Relaxed structures: P63/m AcBr3(10-10) on F-43m AlAs(111)A

3 cells of AcBr3(10-10) on 8 of AlAs(111)A, with [1-210] along [10-1]; the film is strained by −0.9% and −1.7% in the plane and +1.6% along its normal. The learned potential PET-MAD placed the film on the substrate, for up to three pairs of terminations. DFT then relaxed up to 6 Å on each side of the interface, with the rest of the substrate held and the rest of the film rigid, and the same atoms of each slab alone.

The interface (18 Ac, 56 Al, 56 As and 54 Br atoms), relaxed in r2SCAN+rVV10:
184
Lattice="8.0146 0 0 0 13.8817 0 0 0 57.6" pbc="T T F"
Al 8.012 4.636 7.218
Al 4.004 11.577 7.218
As 4.006 2.316 7.983
As 8.013 9.257 7.983
As 0 2.434 8.216
As 1.904 5.732 8.217
As 6.104 5.73 8.219
As 4.007 9.375 8.216
As 2.097 12.671 8.219
As 5.911 12.672 8.217
Al 8.009 0.007 8.719
Al 4.002 6.948 8.719
Al 4.006 0.179 9.105
Al 2.153 3.388 9.101
Al 5.858 3.384 9.102
Al 8.013 7.12 9.105
Al 1.85 10.325 9.102
Al 6.16 10.328 9.101
As 0 0 11.297
As 4.008 6.941 11.297
As 4.008 0.005 11.53
As 2.009 3.467 11.527
As 6.006 3.466 11.527
As 0 6.946 11.53
As 1.999 10.407 11.527
As 6.016 10.408 11.527
Al 2.004 1.157 12.277
Al 6.011 1.157 12.277
Al 0 4.627 12.277
Al 4.007 4.627 12.277
Al 2.004 8.098 12.277
Al 6.011 8.098 12.277
Al 0 11.568 12.277
Al 4.007 11.568 12.277
As 2.004 1.157 14.731
As 6.011 1.157 14.731
As 0 4.627 14.731
As 4.007 4.627 14.731
As 2.004 8.098 14.731
As 6.011 8.098 14.731
As 0 11.568 14.731
As 4.007 11.568 14.731
Al 0 2.314 15.549
Al 4.007 2.314 15.549
Al 2.004 5.784 15.549
Al 6.011 5.784 15.549
Al 0 9.255 15.549
Al 4.007 9.255 15.549
Al 2.004 12.725 15.549
Al 6.011 12.725 15.549
As 0 2.314 18.003
As 4.007 2.314 18.003
As 2.004 5.784 18.003
As 6.011 5.784 18.003
As 0 9.255 18.003
As 4.007 9.255 18.003
As 2.004 12.725 18.003
As 6.011 12.725 18.003
Al 0 0 18.821
Al 4.007 0 18.821
Al 2.004 3.47 18.821
Al 6.011 3.47 18.821
Al 0 6.941 18.821
Al 4.007 6.941 18.821
Al 2.004 10.411 18.821
Al 6.011 10.411 18.821
As 0 0 21.275
As 4.007 0 21.275
As 2.004 3.47 21.275
As 6.011 3.47 21.275
As 0 6.941 21.275
As 4.007 6.941 21.275
As 2.004 10.411 21.275
As 6.011 10.411 21.275
Al 2.004 1.157 22.093
Al 6.011 1.157 22.093
Al 0 4.627 22.093
Al 4.007 4.627 22.093
Al 2.004 8.098 22.093
Al 6.011 8.098 22.093
Al 0 11.568 22.093
Al 4.007 11.568 22.093
As 2.022 1.14 24.514
As 6.013 1.201 24.507
As 0.021 4.646 24.547
As 3.959 4.667 24.538
As 8.002 11.557 24.544
As 2.041 8.082 24.573
As 6.009 8.073 24.556
As 3.995 11.552 24.578
Al 0.035 2.316 25.295
Al 3.997 2.356 25.287
Al 0.015 9.223 25.333
Al 6.01 12.78 25.288
Al 5.997 5.738 25.404
Al 1.971 12.734 25.365
Al 1.984 5.792 25.544
Al 4.036 9.231 25.491
As 0.056 2.113 27.708
As 6.157 12.893 27.734
As 3.997 2.348 27.764
As 5.696 5.83 27.808
As 0.02 9.243 27.818
As 1.834 12.778 27.883
As 2.132 5.926 28.046
As 4.098 9.001 27.976
Al 3.984 13.826 27.98
Al 2.182 10.393 28.105
Al 6.158 3.514 28.175
Al 7.872 6.764 28.227
Al 5.949 10.526 28.242
Al 1.897 3.549 28.3
Ac 7.933 0.107 30.127
Br 6.266 2.837 30.607
Br 6.411 11.224 30.631
Br 6.949 7.14 30.715
Br 1.926 2.751 30.952
Br 1.956 11.63 31.527
Br 2.147 7.087 32.134
Br 4.891 0.143 32.453
Ac 7.982 4.775 32.515
Ac 0.017 9.419 32.628
Br 4.832 4.866 32.791
Br 4.831 9.283 32.809
Br 7.285 2.344 34.146
Br 7.207 11.807 34.268
Br 7.263 7.045 34.531
Br 2.086 0.2 34.682
Ac 4.245 2.368 34.723
Ac 4.14 11.79 34.652
Ac 4.032 7.075 34.827
Br 1.972 4.598 34.907
Br 1.955 9.504 35.035
Br 5.425 0.123 36.481
Br 5.425 4.75 36.481
Br 5.425 9.377 36.481
Br 2.769 2.466 37.678
Br 2.769 7.093 37.678
Br 2.769 11.721 37.678
Br 6.251 2.451 39.197
Br 6.251 7.078 39.197
Br 6.251 11.705 39.197
Ac 4.097 0.135 39.429
Ac 4.097 4.763 39.429
Ac 4.097 9.39 39.429
Br 0.913 0.145 39.815
Br 0.913 4.772 39.815
Br 0.913 9.399 39.815
Br 3.276 2.439 41.454
Br 3.276 7.066 41.454
Br 3.276 11.693 41.454
Ac 0.094 2.447 41.843
Ac 0.094 7.074 41.843
Ac 0.094 11.702 41.843
Br 5.952 0.134 42.074
Br 5.952 4.761 42.074
Br 5.952 9.389 42.074
Br 1.418 0.123 43.593
Br 1.418 4.75 43.593
Br 1.418 9.377 43.593
Br 6.776 2.466 44.79
Br 6.776 7.093 44.79
Br 6.776 11.721 44.79
Br 2.238 2.458 46.221
Br 2.238 7.086 46.221
Br 2.238 11.713 46.221
Ac 0.087 0.145 46.524
Ac 0.087 4.772 46.524
Ac 0.087 9.399 46.524
Br 4.905 0.144 46.767
Br 4.905 4.771 46.767
Br 4.905 9.398 46.767
Br 7.297 2.466 48.539
Br 7.297 7.093 48.539
Br 7.297 11.721 48.539
Ac 4.133 2.463 48.794
Ac 4.133 7.09 48.794
Ac 4.133 11.717 48.794
Br 1.932 0.148 49.19
Br 1.932 4.775 49.19
Br 1.932 9.402 49.19
Br 5.156 0.147 50.652
Br 5.156 4.775 50.652
Br 5.156 9.402 50.652

The strained slab of P63/m AcBr3(10-10) alone (18 Ac and 54 Br atoms), relaxed in r2SCAN+rVV10:
72
Lattice="8.0146 0 0 0 13.8817 0 0 0 33.6" pbc="T T F"
Br 7.059 2.451 6.749
Br 7.059 7.078 6.749
Br 7.059 11.705 6.749
Br 2.247 2.45 8.254
Br 2.247 7.078 8.254
Br 2.247 11.705 8.254
Ac 0.04 0.137 8.567
Ac 0.04 4.764 8.567
Ac 0.04 9.391 8.567
Br 4.936 0.133 8.899
Br 4.936 4.76 8.899
Br 4.936 9.387 8.899
Br 7.26 2.448 10.595
Br 7.26 7.076 10.595
Br 7.26 11.703 10.595
Ac 4.091 2.445 10.908
Ac 4.091 7.072 10.908
Ac 4.091 11.699 10.908
Br 1.946 0.135 11.152
Br 1.946 4.762 11.152
Br 1.946 9.389 11.152
Br 5.406 0.123 12.653
Br 5.406 4.751 12.653
Br 5.406 9.378 12.653
Br 2.75 2.467 13.85
Br 2.75 7.094 13.85
Br 2.75 11.721 13.85
Br 6.232 2.451 15.369
Br 6.232 7.079 15.369
Br 6.232 11.706 15.369
Ac 4.078 0.136 15.602
Ac 4.078 4.763 15.602
Ac 4.078 9.391 15.602
Br 0.894 0.145 15.988
Br 0.894 4.773 15.988
Br 0.894 9.4 15.988
Br 3.258 2.439 17.627
Br 3.258 7.067 17.627
Br 3.258 11.694 17.627
Ac 0.075 2.448 18.015
Ac 0.075 7.075 18.015
Ac 0.075 11.702 18.015
Br 5.934 0.135 18.246
Br 5.934 4.762 18.246
Br 5.934 9.389 18.246
Br 1.399 0.123 19.766
Br 1.399 4.751 19.766
Br 1.399 9.378 19.766
Br 6.757 2.467 20.962
Br 6.757 7.094 20.962
Br 6.757 11.721 20.962
Br 2.219 2.459 22.394
Br 2.219 7.086 22.394
Br 2.219 11.714 22.394
Ac 0.068 0.145 22.697
Ac 0.068 4.773 22.697
Ac 0.068 9.4 22.697
Br 4.886 0.144 22.939
Br 4.886 4.772 22.939
Br 4.886 9.399 22.939
Br 7.278 2.467 24.711
Br 7.278 7.094 24.711
Br 7.278 11.721 24.711
Ac 4.114 2.464 24.966
Ac 4.114 7.091 24.966
Ac 4.114 11.718 24.966
Br 1.913 0.148 25.362
Br 1.913 4.776 25.362
Br 1.913 9.403 25.362
Br 5.137 0.148 26.825
Br 5.137 4.775 26.825
Br 5.137 9.403 26.825

The interface (18 Ac, 56 Al, 56 As and 54 Br atoms), relaxed in r2SCAN+rVV10:
184
Lattice="8.0146 0 0 0 13.8817 0 0 0 57.6" pbc="T T F"
As 4.052 2.343 7.096
As 7.966 2.342 7.097
As 6.01 5.733 7.096
As 0.044 9.283 7.096
As 3.959 9.283 7.097
As 2.003 12.674 7.096
Al 6.008 3.475 8.145
Al 2.001 10.416 8.145
Al 0.438 0.255 8.174
Al 3.571 0.254 8.174
Al 2.001 2.975 8.171
Al 4.446 7.196 8.174
Al 7.578 7.195 8.174
Al 6.008 9.915 8.171
As 2.002 3.497 10.576
As 6.01 3.473 10.607
As 0.017 6.933 10.58
As 3.989 6.933 10.58
As 2.002 10.414 10.607
As 6.009 10.438 10.576
As 4.024 13.874 10.58
As 7.996 13.874 10.58
Al 2.002 1.162 11.401
Al 6.01 1.178 11.395
Al 4.021 4.622 11.396
Al 7.997 4.621 11.396
Al 2.002 8.119 11.395
Al 6.01 8.103 11.401
Al 0.013 11.563 11.396
Al 3.989 11.562 11.396
As 2.004 1.157 13.859
As 6.011 1.157 13.859
As 0 4.627 13.859
As 4.007 4.627 13.859
As 2.004 8.098 13.859
As 6.011 8.098 13.859
As 0 11.568 13.859
As 4.007 11.568 13.859
Al 0 2.314 14.677
Al 4.007 2.314 14.677
Al 2.004 5.784 14.677
Al 6.011 5.784 14.677
Al 0 9.255 14.677
Al 4.007 9.255 14.677
Al 2.004 12.725 14.677
Al 6.011 12.725 14.677
As 0 2.314 17.13
As 4.007 2.314 17.13
As 2.004 5.784 17.13
As 6.011 5.784 17.13
As 0 9.255 17.13
As 4.007 9.255 17.13
As 2.004 12.725 17.13
As 6.011 12.725 17.13
Al 0 0 17.948
Al 4.007 0 17.948
Al 2.004 3.47 17.948
Al 6.011 3.47 17.948
Al 0 6.941 17.948
Al 4.007 6.941 17.948
Al 2.004 10.411 17.948
Al 6.011 10.411 17.948
As 0 0 20.402
As 4.007 0 20.402
As 2.004 3.47 20.402
As 6.011 3.47 20.402
As 0 6.941 20.402
As 4.007 6.941 20.402
As 2.004 10.411 20.402
As 6.011 10.411 20.402
Al 2.004 1.157 21.22
Al 6.011 1.157 21.22
Al 0 4.627 21.22
Al 4.007 4.627 21.22
Al 2.004 8.098 21.22
Al 6.011 8.098 21.22
Al 0 11.568 21.22
Al 4.007 11.568 21.22
As 2.004 1.157 23.674
As 6.011 1.157 23.674
As 0 4.627 23.674
As 4.007 4.627 23.674
As 2.004 8.098 23.674
As 6.011 8.098 23.674
As 0 11.568 23.674
As 4.007 11.568 23.674
Al 6.015 5.781 24.1
Al 6.016 12.73 24.134
Al 4.019 9.249 24.517
Al 4.024 2.3 24.631
Al 1.991 5.809 24.594
Al 8.002 9.248 24.575
Al 1.996 12.735 24.624
Al 7.998 2.305 24.658
As 5.988 5.755 26.387
As 5.968 12.8 26.42
As 4.095 9.239 26.986
As 1.926 5.87 27.139
As 7.908 9.26 27.112
As 4.084 2.267 27.237
As 1.961 12.711 27.205
As 7.915 2.313 27.347
Al 4.244 6.84 27.675
Al 2.033 10.289 27.73
Al 5.964 10.743 27.69
Al 2.039 3.499 27.833
Al 7.597 6.871 27.793
Al 5.939 3.886 27.882
Al 4.251 13.626 27.94
Al 7.654 13.651 27.912
As 5.811 6.089 29.516
As 5.857 12.388 29.554
Br 2.351 9.695 30.155
Br 2.51 4.158 30.336
Br 2.617 0.269 30.588
Br 5.964 9.245 31.756
Ac 3.988 6.83 32.01
Ac 3.989 11.732 32.08
Br 5.963 0.33 32.257
Br 5.91 4.324 32.25
Br 0.694 6.871 32.488
Br 0.644 11.693 32.634
Ac 3.681 2.279 32.711
Br 0.615 2.334 32.827
Br 3.001 9.244 33.919
Br 2.966 4.818 34.308
Br 2.99 13.742 34.437
Ac 7.919 9.273 34.532
Ac 7.811 4.662 34.75
Br 5.723 7.025 34.753
Br 5.713 11.489 34.82
Ac 7.809 13.88 34.772
Br 5.633 2.336 35.215
Br 1.15 2.334 36.443
Br 1.15 6.961 36.443
Br 1.15 11.589 36.443
Br 6.508 4.618 37.64
Br 6.508 9.245 37.64
Br 6.508 13.873 37.64
Br 1.976 0.006 39.158
Br 1.976 4.633 39.158
Br 1.976 9.261 39.158
Ac 7.836 2.322 39.391
Ac 7.836 6.949 39.391
Ac 7.836 11.576 39.391
Br 4.652 2.312 39.777
Br 4.652 6.939 39.777
Br 4.652 11.567 39.777
Br 7.016 0.018 41.416
Br 7.016 4.646 41.416
Br 7.016 9.273 41.416
Ac 3.833 0.01 41.805
Ac 3.833 4.637 41.805
Ac 3.833 9.264 41.805
Br 1.677 2.323 42.035
Br 1.677 6.95 42.035
Br 1.677 11.577 42.035
Br 5.157 2.334 43.555
Br 5.157 6.961 43.555
Br 5.157 11.589 43.555
Br 2.501 4.618 44.752
Br 2.501 9.245 44.752
Br 2.501 13.873 44.752
Br 5.977 -0.001 46.183
Br 5.977 4.626 46.183
Br 5.977 9.253 46.183
Ac 3.826 2.312 46.486
Ac 3.826 6.939 46.486
Ac 3.826 11.567 46.486
Br 0.63 2.313 46.728
Br 0.63 6.941 46.728
Br 0.63 11.568 46.728
Br 3.022 4.618 48.501
Br 3.022 9.245 48.501
Br 3.022 13.873 48.501
Ac 7.872 4.621 48.755
Ac 7.872 9.249 48.755
Ac 7.872 13.876 48.755
Br 5.671 2.309 49.152
Br 5.671 6.937 49.152
Br 5.671 11.564 49.152
Br 0.881 2.31 50.614
Br 0.881 6.937 50.614
Br 0.881 11.564 50.614
